Relaxed structures from a DFT study of interstitial Ta in B4C (Cm)

They can include metastable forms and reference structures, such as a clean host or a free molecule. Learned potentials proposed many of the starting structures, and made any amorphous part.

A periodic cell (B96C24Ta, charge +1), relaxed in r2SCAN with forces of up to 0.25 eV/Å left:
121
Lattice="-4.8622 0 8.8409 -8.7521 -5.594 -0.0004 8.7521 -5.594 0.0004" pbc="T T T"
B -4.364 -8.398 0.009
B 8.633 -5.617 0
B -4.364 -2.811 0.005
B 0.823 -9.787 0.533
B 0.92 -7.058 0.453
B -3.491 -6.966 0.534
B -3.508 -4.252 0.531
B 5.237 -4.266 0.548
B 0.865 -4.18 0.493
B 0.852 -1.441 0.516
B 5.253 -6.98 0.57
B -1.984 -7.528 1.343
B -0.544 -6.57 1.317
B -6.369 -6.493 1.334
B 2.426 -6.514 1.285
B 2.402 -4.717 1.315
B -2.01 -9.322 1.37
B -4.942 -7.482 1.434
B 3.813 -7.512 1.432
B -6.401 -4.71 1.354
B -0.572 -4.742 1.394
B -4.965 -3.726 1.433
B -2.009 -3.74 1.357
B 3.803 -3.701 1.436
B -2.019 -1.953 1.354
B -0.608 -10.309 1.47
B -0.597 -0.956 1.487
B 1.03 -7.088 2.174
B 0.979 -4.195 2.21
B 0.923 -9.769 2.287
B -3.421 -6.973 2.284
B 5.298 -6.987 2.293
B -3.454 -4.241 2.279
B 5.303 -4.23 2.287
B 0.968 -1.436 2.278
B 0.027 -5.823 2.745
B 1.852 -5.639 2.738
B -2.564 -8.412 2.806
B -6.936 -5.593 2.808
B -2.61 -2.797 2.787
B -4.357 -8.389 2.901
B -4.389 -2.816 2.912
B -8.739 -5.573 2.961
C 1.03 -8.393 3.085
C -3.285 -5.599 3.105
C 5.438 -5.607 3.115
C 1.059 -2.838 3.076
B -0.405 -2.291 3.139
B -0.32 -8.255 3.609
B -4.623 -5.594 3.595
B 4.094 -5.607 3.584
C -1.615 -2.614 4.018
C -1.653 -8.481 4.116
C -0.68 -6.105 4.135
C -5.978 -5.588 4.081
C 2.748 -5.594 4.082
B -2.464 -11.174 4.448
B -6.796 -8.363 4.417
C -5.067 -8.389 4.388
B 1.914 -8.392 4.414
C -9.454 -5.568 4.444
B -2.302 -5.519 4.354
Ta -0.062 -4.228 4.418
C -5.104 -2.795 4.399
B -1.597 -7.119 4.907
B -5.929 -6.935 4.949
B -5.964 -4.229 4.948
B -1.575 -9.781 4.967
B 2.801 -6.962 4.951
B 2.877 -4.224 4.958
B -1.96 -3.885 4.993
B -1.571 -1.359 4.969
B 0.031 -6.436 5.699
B -4.369 -9.257 5.755
B -4.393 -7.463 5.753
B -8.809 -6.487 5.804
B -2.97 -6.48 5.842
B -8.81 -4.692 5.792
B -4.489 -3.689 5.783
B -4.45 -1.885 5.775
B -2.996 -10.273 5.87
B -7.357 -7.451 5.885
B 1.365 -7.5 5.859
B -3.076 -4.644 5.864
B -7.403 -3.701 5.861
B -3.021 -0.898 5.88
B 1.53 -3.643 6.007
B 0.366 -4.791 6.356
B -1.357 -4.122 6.643
B -5.723 -9.807 6.706
B -1.49 -9.76 6.715
B -1.474 -6.995 6.682
B -5.823 -6.937 6.695
B 2.865 -6.94 6.705
B -5.899 -4.199 6.697
B -1.5 -1.41 6.723
B -4.921 -8.367 7.203
B -9.376 -5.59 7.243
B -5.011 -2.779 7.219
B -11.184 -5.592 7.348
B -2.42 -5.596 7.284
B -6.799 -2.786 7.334
B -6.695 -8.334 7.373
B -0.655 -5.613 7.381
C -1.325 -8.37 7.514
C -5.733 -5.572 7.498
C 2.902 -5.561 7.522
C -1.35 -2.784 7.536
B 1.381 -5.407 7.662
B -2.664 -8.423 7.982
B -7.074 -5.587 7.988
B -2.697 -2.804 8.004
C -4 -8.438 8.494
C -8.407 -5.607 8.513
C -4.046 -2.803 8.503
C 0.283 -5.663 8.641
C -7.486 -8.412 8.832
C -11.939 -5.615 8.824
B -4.849 -5.611 8.789
C -3.121 -5.609 8.766
C -7.505 -2.807 8.828

A periodic cell (B96C24Ta, charge +2, net moment 1 μB), relaxed in r2SCAN with forces of up to 0.23 eV/Å left:
121
Lattice="-4.8622 0 8.8409 -8.7521 -5.594 -0.0004 8.7521 -5.594 0.0004" pbc="T T T"
B -4.362 -8.401 0.01
B 8.634 -5.623 0.001
B -4.362 -2.809 0.001
B 0.823 -9.791 0.531
B 0.912 -7.058 0.469
B -3.49 -6.968 0.535
B -3.511 -4.254 0.524
B 0.863 -4.18 0.491
B 0.861 -1.442 0.514
B 5.258 -6.979 0.567
B 5.236 -4.267 0.55
B -1.988 -7.527 1.348
B -0.555 -6.565 1.332
B -6.358 -6.492 1.328
B 2.416 -6.515 1.301
B -6.395 -4.713 1.347
B 2.398 -4.717 1.322
B -2.011 -9.324 1.371
B -4.939 -7.486 1.433
B 3.811 -7.51 1.433
B -0.578 -4.74 1.389
B -4.966 -3.726 1.426
B -2.012 -3.747 1.351
B 3.802 -3.704 1.438
B -2.018 -1.964 1.36
B -0.608 -10.312 1.473
B -0.584 -0.962 1.505
B 1 -7.077 2.199
B 0.965 -4.197 2.21
B 0.935 -9.779 2.277
B -3.422 -6.977 2.285
B 5.299 -6.987 2.294
B -3.459 -4.245 2.272
B 5.303 -4.233 2.289
B 0.993 -1.438 2.272
B -2.564 -8.415 2.805
B 0.005 -5.782 2.76
B -6.929 -5.596 2.806
B 1.843 -5.633 2.751
B -2.621 -2.809 2.78
B -4.357 -8.392 2.903
B -4.395 -2.817 2.905
B -8.732 -5.58 2.965
B -0.456 -2.26 3.039
C 1.053 -8.403 3.084
C -3.299 -5.599 3.099
C 5.441 -5.612 3.117
C 1.036 -2.826 3.065
B -0.295 -8.411 3.574
B -4.638 -5.599 3.582
B 4.095 -5.602 3.584
C -1.625 -2.621 4.012
C -1.629 -8.474 4.101
C -5.983 -5.589 4.085
C 2.748 -5.591 4.085
C -0.734 -6.011 4.165
B -2.458 -11.173 4.445
B -6.798 -8.354 4.409
C -5.073 -8.392 4.386
B 1.923 -8.393 4.416
C -9.447 -5.574 4.446
B -2.355 -5.522 4.364
Ta -0.026 -4.16 4.434
C -5.099 -2.796 4.394
B -1.563 -7.108 4.889
B 2.806 -6.96 4.949
B -5.955 -4.23 4.946
B -1.568 -9.778 4.971
B -5.932 -6.934 4.951
B 2.873 -4.227 4.961
B -2.001 -3.828 5
B -1.567 -1.36 4.974
B -4.398 -7.47 5.749
B 0.014 -6.429 5.699
B -4.369 -9.26 5.756
B 1.37 -7.49 5.848
B -8.808 -6.491 5.806
B -2.977 -6.492 5.829
B -8.803 -4.694 5.797
B -4.472 -3.676 5.768
B -4.444 -1.878 5.775
B -2.993 -10.271 5.869
B -7.36 -7.454 5.886
B -3.064 -4.689 5.857
B -7.393 -3.699 5.861
B -3.019 -0.894 5.878
B 1.539 -3.648 6.028
B 0.367 -4.783 6.368
B -1.363 -4.117 6.643
B -5.715 -9.809 6.715
B -1.486 -9.761 6.717
B -1.479 -7.001 6.681
B -5.822 -6.938 6.698
B 2.868 -6.938 6.704
B -5.883 -4.201 6.694
B -1.499 -1.41 6.725
B -4.915 -8.367 7.207
B -9.373 -5.592 7.245
B -5.001 -2.777 7.214
B -11.182 -5.591 7.347
B -2.417 -5.602 7.293
B -6.791 -2.785 7.331
B -6.688 -8.332 7.385
B -0.654 -5.63 7.378
C -1.325 -8.37 7.512
C -5.731 -5.572 7.497
C 2.907 -5.565 7.526
C -1.35 -2.788 7.536
B 1.39 -5.399 7.668
B -2.662 -8.425 7.995
B -7.073 -5.59 7.988
B -2.694 -2.798 8.015
C -4 -8.436 8.503
C -8.406 -5.611 8.513
C -4.044 -2.804 8.505
C 0.283 -5.662 8.638
C -7.483 -8.411 8.836
C -11.937 -5.617 8.822
B -4.854 -5.614 8.792
C -3.125 -5.606 8.777
C -7.498 -2.809 8.825

A periodic cell (B96C24Ta, charge -4, net moment 1 μB), relaxed in r2SCAN with forces of up to 0.21 eV/Å left:
121
Lattice="-4.8622 0 8.8409 -8.7521 -5.594 -0.0004 8.7521 -5.594 0.0004" pbc="T T T"
B -4.361 -8.35 0.004
B -0.002 -0.007 0.017
B 0.865 -9.759 0.536
B 0.884 -7.047 0.485
B -3.472 -6.904 0.522
B 5.243 -6.916 0.483
B -3.652 -4.209 0.497
B 5.244 -4.212 0.503
B 0.882 -1.442 0.545
B 0.769 -4.18 0.574
B -0.946 -4.797 0.86
B -2.098 -3.644 1.192
B -1.995 -9.301 1.341
B 2.472 -6.487 1.253
B 2.381 -4.674 1.309
B -2.014 -1.86 1.324
B -0.571 -10.291 1.444
B -4.933 -7.466 1.425
B -1.957 -7.518 1.35
B 3.822 -7.437 1.38
B -6.362 -6.485 1.354
B -0.524 -6.493 1.407
B -6.395 -4.68 1.355
B 3.801 -3.678 1.412
B -5.013 -3.636 1.414
B -0.562 -0.912 1.446
B 1.199 -7.135 2.172
B 5.306 -6.936 2.245
B -3.513 -4.158 2.216
B 0.929 -9.776 2.304
B -3.438 -6.983 2.262
B 5.314 -4.206 2.256
B 0.97 -1.44 2.3
B 1.016 -4.21 2.377
B 2.043 -5.635 2.71
B -2.537 -8.405 2.801
B -6.914 -5.593 2.802
B -2.594 -2.737 2.784
B -4.349 -8.385 2.897
B -8.725 -5.602 2.915
B -4.389 -2.757 2.891
B 0.426 -5.902 2.958
C -3.413 -5.561 2.992
Ta -1.313 -4.885 3.046
C 1.045 -8.429 3.081
C 5.476 -5.577 3.079
C 1.131 -2.78 3.118
B -0.262 -3.121 3.53
B 4.15 -5.601 3.577
B -0.26 -7.931 3.724
B -4.591 -5.548 3.773
C -1.654 -8.436 4.105
C -5.992 -5.585 4.118
C 2.839 -5.609 4.115
C -1.65 -2.731 4.081
C -0.248 -6.457 4.22
B -6.807 -8.377 4.426
C -5.072 -8.403 4.4
B 1.905 -8.387 4.42
B -11.187 -5.594 4.434
C -9.45 -5.591 4.407
C -5.103 -2.773 4.415
B -2.799 -5.524 4.547
B -1.682 -6.987 4.843
B -1.584 -9.751 4.934
B 2.804 -4.233 4.946
B -1.562 -1.421 4.944
B -5.936 -6.964 4.955
B 2.812 -6.967 4.966
B -5.975 -4.218 4.975
B -1.734 -4.045 5.062
B -4.439 -9.308 5.77
B -4.445 -7.525 5.784
B -8.797 -6.485 5.771
B 0.024 -6.434 5.777
B -8.813 -4.683 5.765
B -0.144 -4.568 5.761
B -4.492 -3.668 5.833
B -4.436 -1.894 5.799
B -3.005 -10.287 5.862
B -7.377 -7.476 5.856
B 1.382 -7.471 5.93
B -3.058 -6.5 5.897
B -7.406 -3.683 5.869
B 1.336 -3.678 5.855
B -2.998 -0.9 5.877
B -3.12 -4.616 5.97
B -1.502 -6.978 6.642
B -1.487 -9.756 6.69
B -10.232 -6.985 6.708
B -5.878 -6.984 6.668
B 2.888 -6.972 6.72
B -5.899 -4.239 6.717
B 2.863 -4.227 6.692
B -1.54 -4.107 6.729
B -5.009 -8.41 7.207
B -9.302 -5.576 7.225
B -0.637 -5.545 7.154
B -6.79 -8.381 7.319
B -11.139 -5.579 7.338
B -2.435 -5.56 7.322
B -6.798 -2.801 7.342
B -5.016 -2.796 7.252
C -5.713 -5.66 7.421
C -1.375 -8.356 7.486
C 3.01 -5.597 7.539
C -1.376 -2.733 7.566
B 1.637 -5.588 7.923
B -2.715 -8.363 7.951
B -2.712 -2.847 8.032
B -6.798 -5.339 8.409
C -4.042 -8.422 8.481
C 0.31 -5.558 8.464
C -8.337 -5.537 8.507
C -4.057 -2.809 8.533
B -4.772 -5.647 8.676
C -7.5 -8.377 8.81
B -0.531 -8.348 8.809
C -11.878 -5.592 8.826
C -3.073 -5.578 8.794
C -7.566 -2.726 8.785

A periodic cell (B96C24Ta, charge -4, net moment 1 μB), relaxed in r2SCAN with forces of up to 0.29 eV/Å left:
121
Lattice="-4.8622 0 8.8409 -8.7521 -5.594 -0.0004 8.7521 -5.594 0.0004" pbc="T T T"
B 0 -5.575 0.017
B 4.398 -2.828 0.005
B 0.886 -9.725 0.487
B -3.506 -6.965 0.507
B 0.87 -7.008 0.537
B 5.099 -6.964 0.502
B -3.508 -4.26 0.487
B 5.291 -4.27 0.522
B 0.884 -4.137 0.546
B 0.778 -1.403 0.571
B -0.936 -0.796 0.871
B -2.094 -1.944 1.198
B -1.99 -7.475 1.34
B -6.372 -6.506 1.314
B -6.28 -4.69 1.251
B -2.015 -3.728 1.333
B -0.516 -10.275 1.411
B -1.954 -9.256 1.361
B -4.949 -7.499 1.409
B 3.738 -7.539 1.411
B -0.568 -6.477 1.446
B 2.359 -6.498 1.36
B -0.559 -4.667 1.444
B 2.395 -4.693 1.351
B -4.933 -3.735 1.383
B 3.823 -3.709 1.428
B 1.199 -9.635 2.178
B 5.234 -7.018 2.218
B -3.447 -4.241 2.247
B -3.433 -9.786 2.261
B -3.435 -6.97 2.258
B 0.934 -6.992 2.305
B 0.973 -4.139 2.3
B -7.737 -6.962 2.379
B -6.704 -5.54 2.71
B -2.535 -8.363 2.803
B 1.843 -5.579 2.803
B -2.592 -2.844 2.783
B -4.349 -8.384 2.896
B 0.03 -5.571 2.916
B -4.385 -2.825 2.896
C 5.341 -5.613 2.991
B -8.316 -5.275 2.975
C 1.049 -8.338 3.085
C -3.278 -5.598 3.083
C 1.137 -2.795 3.117
Ta -1.311 -0.686 3.051
B -0.259 -2.462 3.522
B -4.599 -5.576 3.594
B -0.258 -8.834 3.725
B 4.172 -5.628 3.787
C -1.655 -8.334 4.106
C -5.915 -5.565 4.121
C 2.765 -5.589 4.12
C -1.645 -2.848 4.077
C -8.997 -4.71 4.229
B -6.805 -8.392 4.427
C -5.071 -8.365 4.402
B 1.912 -8.384 4.421
B -2.428 -5.58 4.436
C -0.692 -5.584 4.407
C -5.098 -2.806 4.416
B 5.95 -5.656 4.552
B -1.681 -9.78 4.848
B -1.576 -7.02 4.934
B -5.95 -6.94 4.95
B -1.559 -4.157 4.945
B 2.779 -6.957 4.976
B -5.935 -4.209 4.971
B 2.82 -4.21 4.955
B -1.731 -1.53 5.063
B -4.442 -9.245 5.79
B -4.437 -7.464 5.771
B -8.894 -6.612 5.776
B -0.057 -6.499 5.77
B -8.722 -4.745 5.784
B -0.039 -4.696 5.769
B -4.43 -3.692 5.805
B -4.486 -1.918 5.831
B -3.055 -10.263 5.899
B -7.415 -7.496 5.86
B 1.353 -7.491 5.867
B -3.002 -6.48 5.866
B -2.992 -4.679 5.877
B -7.365 -3.702 5.938
B 1.376 -3.697 5.859
B -3.118 -0.968 5.975
B -1.501 -9.796 6.647
B -1.482 -7.017 6.69
B -5.888 -6.948 6.694
B 2.861 -6.937 6.72
B -5.856 -4.2 6.722
B -1.473 -4.191 6.709
B 2.877 -4.193 6.669
B -1.538 -1.477 6.733
B -5.011 -8.356 7.21
B -9.389 -5.633 7.164
B -0.542 -5.601 7.227
B -6.789 -8.39 7.32
B -11.19 -5.62 7.327
B -2.385 -5.599 7.338
B -6.797 -2.781 7.342
B -5.009 -2.784 7.253
C 3.047 -5.515 7.419
C -1.378 -8.413 7.49
C -5.742 -5.577 7.54
C -1.368 -2.854 7.568
B -7.116 -5.596 7.92
B -2.718 -8.4 7.954
B -2.707 -2.736 8.027
B 1.964 -5.845 8.404
C -4.045 -8.346 8.483
C -8.44 -5.62 8.469
C 0.424 -5.639 8.508
C -4.051 -2.77 8.532
B -4.777 -11.126 8.679
C -7.495 -8.39 8.815
B -0.529 -8.422 8.81
C -11.825 -5.594 8.796
C -3.123 -5.58 8.825
C -7.568 -2.856 8.785

A periodic cell (B96C24Ta, charge -4, net moment 3 μB), relaxed in r2SCAN with forces of up to 0.28 eV/Å left:
121
Lattice="-4.8622 0 8.8409 -8.7521 -5.594 -0.0004 8.7521 -5.594 0.0004" pbc="T T T"
B 0.004 -5.576 0.017
B 4.391 -2.822 0.003
B 0.88 -9.726 0.491
B -3.503 -6.962 0.502
B 0.872 -7.007 0.537
B 5.097 -6.954 0.502
B -3.508 -4.256 0.486
B 5.281 -4.264 0.512
B 0.888 -4.139 0.548
B 0.769 -1.407 0.581
B -0.965 -0.786 0.858
B -2.101 -1.945 1.196
B -1.962 -9.254 1.344
B -1.986 -7.472 1.334
B -6.366 -6.506 1.329
B -6.274 -4.697 1.254
B -2.012 -3.727 1.335
B -0.55 -10.289 1.407
B -4.942 -7.491 1.412
B 3.74 -7.536 1.417
B -0.564 -6.477 1.446
B 2.363 -6.499 1.359
B -0.555 -4.667 1.446
B 2.401 -4.694 1.351
B -4.932 -3.734 1.385
B 3.826 -3.705 1.428
B 1.216 -9.621 2.175
B 5.24 -7 2.225
B -3.447 -4.241 2.246
B 5.324 -4.192 2.247
B -3.427 -6.968 2.253
B 0.94 -6.99 2.306
B 0.977 -4.147 2.301
B -7.722 -6.973 2.355
B -6.729 -5.529 2.722
B -2.527 -8.366 2.792
B 1.86 -5.582 2.805
B -2.589 -2.85 2.786
B -4.338 -8.382 2.892
B 0.038 -5.573 2.916
B -8.352 -5.248 2.929
B -4.385 -2.818 2.9
C 5.363 -5.59 2.984
C 1.061 -8.337 3.087
C -3.278 -5.6 3.082
C 1.14 -2.809 3.111
Ta -1.276 -0.734 3.058
B -4.605 -5.57 3.582
B -0.209 -2.457 3.639
B -0.236 -8.852 3.711
B 4.227 -5.664 3.867
C -1.636 -8.348 4.097
C -5.92 -5.562 4.117
C 2.787 -5.597 4.117
C -1.648 -2.838 4.085
C -9.042 -4.746 4.237
B -6.786 -8.394 4.414
C -5.059 -8.365 4.397
B 1.918 -8.381 4.426
B -2.429 -5.584 4.431
C -0.691 -5.587 4.403
C -5.098 -2.806 4.421
B 5.945 -5.675 4.553
B -1.702 -9.772 4.871
B -1.569 -7.024 4.928
B -5.946 -6.939 4.943
B -1.558 -4.159 4.94
B 2.829 -4.219 4.947
B 2.772 -6.951 4.982
B -5.933 -4.209 4.973
B -1.788 -1.535 5.077
B -4.44 -9.244 5.786
B -7.415 -7.496 5.844
B -4.436 -7.462 5.767
B -8.906 -6.607 5.755
B -0.057 -6.499 5.767
B -8.733 -4.732 5.781
B -0.038 -4.697 5.763
B -4.433 -3.694 5.81
B -4.496 -1.923 5.836
B -3.054 -10.263 5.892
B 1.349 -7.493 5.87
B -2.998 -6.484 5.861
B -2.993 -4.681 5.871
B -7.371 -3.7 5.934
B 1.382 -3.699 5.851
B -3.139 -0.971 5.972
B -1.506 -9.791 6.658
B -1.483 -7.015 6.686
B -5.889 -6.946 6.69
B 2.853 -6.937 6.723
B -5.863 -4.205 6.724
B -1.473 -4.186 6.703
B 2.881 -4.193 6.664
B -1.542 -1.471 6.735
B -5.009 -8.356 7.205
B -9.398 -5.636 7.166
B -0.548 -5.597 7.22
B -6.791 -8.389 7.311
B -11.191 -5.617 7.331
B -2.383 -5.596 7.334
B -6.802 -2.781 7.345
B -5.016 -2.789 7.258
C 3.046 -5.515 7.419
C -1.382 -8.41 7.494
C -5.739 -5.581 7.541
C -1.373 -2.845 7.561
B -7.111 -5.59 7.929
B -2.722 -8.397 7.962
B -2.711 -2.73 8.036
B 1.951 -5.821 8.409
C -4.05 -8.348 8.486
C -8.44 -5.615 8.464
C 0.41 -5.632 8.501
C -4.055 -2.772 8.538
B -4.768 -11.137 8.678
C -7.499 -8.386 8.804
B -0.532 -8.418 8.815
C -11.834 -5.589 8.797
C -3.119 -5.581 8.824
C -7.572 -2.855 8.787

A periodic cell (B252C63Ta, charge +3), relaxed in r2SCAN:
316
Lattice="1.4589 0 13.2618 -10.6971 -8.391 -4.4211 10.6971 -8.391 4.4211" pbc="T T T"
B -8.303 -9.285 -3.082
B -8.321 -7.486 -3.102
B -5.363 -9.762 -2.151
B -5.391 -7.028 -2.189
B -6.423 -5.564 -1.7
B -4.531 -5.581 -1.677
B -4.487 -11.183 -1.632
B -8.87 -8.376 -1.638
B -6.285 -11.184 -1.514
C -5.244 -8.375 -1.319
B -2.196 -11.198 -0.874
B -6.597 -8.447 -0.876
B -2.261 -5.587 -0.828
C -3.529 -11.19 -0.348
C -7.919 -8.388 -0.342
C -3.612 -5.568 -0.302
C -2.635 -13.967 -0.028
B -4.368 -8.425 0.002
C -2.639 -8.401 -0.032
B -0.008 -5.589 0.003
C -2.639 -2.763 -0.025
B 0.869 -15.345 0.506
B 0.865 -12.618 0.499
B -3.497 -12.542 0.521
B -7.872 -9.75 0.534
B -3.475 -9.848 0.521
B 0.876 -9.74 0.507
B -7.782 -7.017 0.504
B 0.873 -7.022 0.519
B 0.876 -4.153 0.521
B 0.887 -1.436 0.518
B -3.487 -6.989 0.556
Ta -5.659 -5.423 0.593
B -3.471 -4.159 0.555
B -1.987 -14.876 1.34
B -1.991 -13.074 1.341
B 2.372 -12.075 1.308
B 2.381 -10.278 1.328
B -1.974 -9.291 1.338
B 2.384 -6.487 1.337
B 2.388 -4.687 1.339
B -1.962 -1.87 1.345
B -0.572 -15.88 1.417
B -0.576 -12.079 1.41
B -6.366 -10.299 1.357
B -0.562 -10.268 1.41
B -4.916 -9.354 1.438
B -1.971 -7.486 1.358
B -0.561 -6.494 1.437
B -0.56 -4.682 1.438
B -1.967 -3.68 1.367
B -0.546 -0.905 1.422
B -4.887 -7.592 1.528
B -6.418 -6.903 1.694
B 0.932 -15.363 2.248
B 0.931 -12.601 2.242
B 5.311 -12.524 2.217
B -3.429 -12.556 2.27
B -7.812 -9.796 2.285
B -3.395 -9.834 2.282
B 0.945 -9.757 2.256
B 5.318 -9.793 2.272
B -7.885 -7.119 2.345
B -3.391 -6.985 2.314
B 0.953 -7.009 2.269
B 5.323 -6.955 2.268
B -3.384 -4.176 2.33
B 0.956 -4.164 2.272
B 5.333 -4.213 2.271
B 0.962 -1.416 2.27
B -2.571 -13.975 2.789
B 1.805 -11.183 2.765
B -2.51 -8.409 2.803
B 6.199 -8.375 2.789
B 1.828 -5.588 2.787
B -2.488 -2.754 2.808
B 0.015 -11.182 2.881
B 4.402 -8.372 2.898
B 0.034 -5.588 2.907
C 0.94 -13.983 3.046
B -4.29 -8.431 2.952
C -3.294 -11.192 3.108
C 5.444 -11.181 3.111
C 1.092 -8.387 3.087
C -3.315 -5.581 3.111
C 5.457 -5.585 3.096
C 1.102 -2.79 3.092
C -7.739 -8.478 3.174
B -0.393 -13.986 3.526
B 4.078 -11.114 3.528
B -4.64 -11.207 3.585
B -0.243 -8.39 3.577
B 8.498 -8.35 3.551
B 4.113 -5.58 3.567
B -0.226 -2.782 3.596
B -9.07 -8.463 3.659
B -4.627 -5.609 3.687
C 3.341 -13.917 4.023
C -1.676 -13.982 4.113
C -5.979 -11.195 4.085
C 2.746 -11.157 4.061
C -1.577 -8.395 4.09
C 7.163 -8.355 4.067
C -5.989 -5.599 4.121
C 2.775 -5.59 4.077
C -1.567 -2.784 4.097
B 1.827 -14.01 4.32
B -2.429 -11.185 4.428
C -0.699 -11.192 4.38
B 6.342 -11.099 4.415
B -6.803 -8.419 4.439
C -5.062 -8.413 4.408
B 1.952 -8.376 4.407
C 3.684 -8.368 4.388
B -2.416 -5.587 4.429
C -0.686 -5.591 4.394
B 6.324 -5.581 4.415
B 1.96 -2.794 4.419
C 3.69 -2.795 4.401
B 2.872 -12.527 4.888
B -1.545 -9.755 4.944
B 2.824 -9.797 4.917
B 7.251 -9.688 4.939
B -1.547 -7.03 4.942
B 7.202 -7.007 4.939
B 2.819 -6.941 4.941
B -1.542 -4.152 4.947
B 2.825 -4.234 4.942
B -1.58 -12.623 4.952
B -5.924 -9.846 4.957
B -5.936 -6.979 4.958
B -0.068 -12.093 5.737
B -0.037 -10.296 5.743
B 4.35 -9.242 5.744
B -0.059 -15.89 5.759
B 1.353 -14.913 5.841
B 1.307 -13.124 5.822
B 5.812 -10.16 5.846
B -4.414 -9.3 5.775
B 1.381 -9.306 5.84
B -4.418 -7.498 5.767
B 4.33 -7.463 5.76
B -0.039 -6.495 5.763
B 5.755 -6.489 5.848
B -0.035 -4.695 5.759
B 5.753 -4.676 5.85
B 1.381 -3.711 5.847
B 4.331 -3.702 5.766
B -0.041 -0.899 5.772
B -2.997 -12.085 5.871
B -2.983 -10.275 5.865
B -7.369 -9.316 5.87
B -7.377 -7.502 5.861
B 1.38 -7.485 5.854
B -2.993 -6.503 5.852
B -2.985 -4.679 5.858
B 1.377 -1.896 5.855
B 5.831 -11.888 5.975
B 4.18 -12.238 6.325
B 2.694 -12.68 6.717
B -1.474 -12.608 6.701
B -5.851 -9.822 6.705
B -1.455 -9.767 6.692
B 2.907 -9.794 6.66
B 7.321 -9.707 6.706
B -5.86 -6.979 6.691
B -1.472 -7.016 6.689
B 2.895 -6.962 6.693
B 7.27 -6.997 6.688
B -1.467 -4.168 6.692
B 2.893 -4.229 6.692
B 3.816 -14.017 7.226
B -0.556 -11.189 7.2
B -4.978 -8.396 7.213
B 3.781 -8.377 7.212
B -0.596 -5.593 7.207
B 3.768 -2.813 7.218
B 1.901 -14.07 7.333
B -2.376 -11.182 7.339
B -6.774 -8.399 7.331
B 1.981 -8.389 7.334
B 10.725 -8.389 7.319
B -2.383 -5.593 7.316
B 6.338 -5.583 7.32
B 1.966 -2.817 7.325
C 3.269 -11.255 7.367
B 6.441 -11.112 7.395
C -1.354 -13.983 7.518
C -5.723 -11.19 7.528
C -1.332 -8.39 7.506
C 7.418 -8.357 7.529
C -5.728 -5.59 7.488
C 3.02 -5.599 7.522
C -1.341 -2.798 7.517
B 1.831 -11.232 7.774
B -2.678 -8.409 7.971
B 6.074 -8.344 8.006
B 1.68 -5.583 8.007
C 0.511 -11.188 8.43
C -4.014 -8.396 8.486
C 4.729 -8.38 8.495
C 0.338 -5.591 8.505
B -0.49 -13.978 8.838
C 1.236 -14.014 8.819
B -4.85 -11.185 8.841
C -3.115 -11.182 8.819
B 3.94 -11.195 8.843
C 5.671 -11.158 8.839
B -9.231 -8.393 8.829
C -7.501 -8.392 8.81
B -0.472 -8.395 8.828
C 1.259 -8.381 8.815
C 10.003 -8.386 8.818
B -4.841 -5.586 8.782
C -3.113 -5.586 8.794
B 3.892 -5.59 8.842
C 5.625 -5.588 8.818
B -0.487 -2.798 8.844
C 1.244 -2.807 8.821
B 8.275 -8.381 8.852
B 0.436 -12.544 9.329
B 0.438 -9.83 9.329
B -3.972 -7.032 9.321
B -3.968 -4.138 9.309
B 0.368 -15.425 9.376
B -3.98 -12.62 9.365
B 4.786 -12.623 9.384
B 9.151 -9.816 9.374
B -3.976 -9.748 9.362
B 4.779 -9.732 9.359
B 0.39 -6.95 9.361
B 4.766 -7.02 9.368
B 9.126 -6.951 9.378
B 0.382 -4.237 9.371
B 4.767 -4.159 9.371
B 0.374 -1.366 9.376
B 1.899 -14.901 10.184
B 1.915 -13.1 10.17
B -2.468 -12.08 10.181
B 6.292 -12.078 10.195
B -2.466 -10.286 10.179
B 3.321 -10.27 10.243
B 6.283 -10.273 10.192
B -1.036 -9.318 10.246
B 1.91 -9.274 10.175
B 1.901 -7.476 10.188
B -5.433 -6.517 10.179
B -2.48 -6.503 10.171
B 6.275 -6.49 10.188
B -2.48 -4.675 10.166
B 6.276 -4.688 10.194
B 1.893 -3.704 10.191
B 1.896 -1.903 10.189
B -1.06 -14.875 10.277
B -1.037 -13.05 10.255
B 3.325 -12.096 10.254
B -5.421 -10.271 10.271
B 7.702 -9.295 10.277
B -1.052 -7.494 10.265
B 7.691 -7.483 10.285
B 3.322 -6.496 10.276
B 3.32 -4.683 10.277
B -1.059 -3.7 10.279
B -1.063 -1.887 10.279
B 0.461 -15.401 11.115
B 0.484 -12.554 11.089
B 4.843 -12.599 11.11
B 0.478 -9.816 11.091
B 4.836 -9.754 11.107
B 9.216 -9.81 11.118
B 0.451 -6.969 11.112
B 4.837 -7.012 11.115
B 9.209 -6.965 11.12
B 0.446 -4.22 11.123
B 4.838 -4.17 11.119
B 0.46 -1.374 11.116
B 1.345 -13.983 11.619
B 5.712 -11.174 11.628
B 1.341 -8.385 11.625
B 10.077 -8.388 11.637
B 5.712 -5.591 11.635
B 1.334 -2.799 11.637
B -0.453 -13.967 11.737
B 3.912 -11.178 11.728
B -0.455 -8.401 11.726
B 8.287 -8.388 11.748
B 3.914 -5.591 11.745
B -0.461 -2.791 11.741
C 0.606 -11.183 11.914
C 4.964 -8.388 11.937
C 0.541 -5.597 11.96
B 3.627 -13.989 12.399
B 8.01 -11.156 12.39
B 3.622 -8.371 12.415
B 7.999 -5.59 12.416
B 3.629 -2.802 12.418
C 2.29 -13.982 12.909
C 6.672 -11.162 12.901
C 2.282 -8.379 12.916
C 10.981 -8.39 12.946
C 6.662 -5.588 12.923
C 2.287 -2.796 12.92
B 1.459 -11.176 13.24
C 3.186 -11.177 13.215
C 7.569 -8.384 13.239
C 3.187 -5.588 13.231
B 5.836 -8.383 13.257
B 6.71 -9.815 13.783
B 6.708 -6.947 13.783
B 5.269 -13.032 14.586
B 8.22 -9.282 14.607
B 8.217 -7.478 14.604
B 5.262 -9.292 14.69
B 5.263 -7.473 14.688
B 5.273 -3.699 14.694
C 11.299 -8.391 16.352
